Relaxed structures from a DFT study of the aqueous cleavage of the B-F bond of [B(OH)2F-F]⁻ by water; 3 further explicit waters

They can include metastable forms and fragments. Learned potentials proposed many of the starting structures.

The reactants' complex (1 B, 2 F, 10 H and 6 O atoms, charge -1, singlet), relaxed in B3LYP-D4 in a continuum of water:
19
pbc="F F F"
O -1.254 -1.21 1.082
B -0.627 -2.027 0.067
O 0.778 -2.143 0.383
F -1.253 -3.316 -0.032
F -0.812 -1.431 -1.256
O 0.759 0.8 -1.821
O -0.889 2.699 -0.708
O 2.058 0.302 0.611
O -0.329 1.335 1.695
H -2.21 -1.153 0.944
H 1.235 -2.717 -0.248
H 0.18 0.016 -1.75
H 1.351 0.701 -1.038
H -0.288 2.078 -1.193
H -0.468 3.568 -0.787
H 1.693 -0.613 0.554
H 1.346 0.783 1.091
H -0.577 1.885 0.918
H -0.694 0.442 1.488

The products' complex (1 B, 2 F, 10 H and 6 O atoms, charge -1, singlet), relaxed in B3LYP-D4 in a continuum of water:
19
pbc="F F F"
O 1.256 -1.971 1.199
B 1.009 -0.64 0.7
O 0.839 -0.676 -0.761
F 2.106 0.248 1.028
F -2.212 -1.312 1.284
O -0.21 -0.064 1.321
O -0.766 2.465 0.465
O -1.612 -1.87 -1.384
O 0.164 1.661 -1.971
H 1.398 -1.965 2.155
H 1.593 -1.108 -1.189
H -0.393 0.871 1.047
H -1.288 -0.741 1.303
H -0.419 2.322 -0.452
H -0.18 3.129 0.858
H -0.718 -1.478 -1.257
H -2.008 -1.774 -0.495
H 0.469 0.801 -1.579
H 0.972 2.102 -2.272

An intermediate (1 B, 2 F, 10 H and 6 O atoms, charge -1, singlet), relaxed in B3LYP-D4 in a continuum of water:
19
pbc="F F F"
O 2.069 -0.886 1.636
B 2.052 -1.816 0.655
O 1.106 -2.049 -0.28
F 3.146 -2.635 0.604
F -1.011 -0.609 -0.351
O -3.513 -1.417 -0.312
O 0.826 2.864 0.106
O -0.332 1.395 -1.903
O -0.031 0.735 1.696
H 1.277 -0.273 1.671
H 0.288 -1.469 -0.27
H -2.562 -1.139 -0.339
H -3.528 -2.291 -0.729
H 0.432 2.413 -0.684
H 0.33 3.692 0.196
H 0.292 1.062 -2.565
H -0.596 0.6 -1.368
H 0.277 1.561 1.256
H -0.522 0.261 0.979
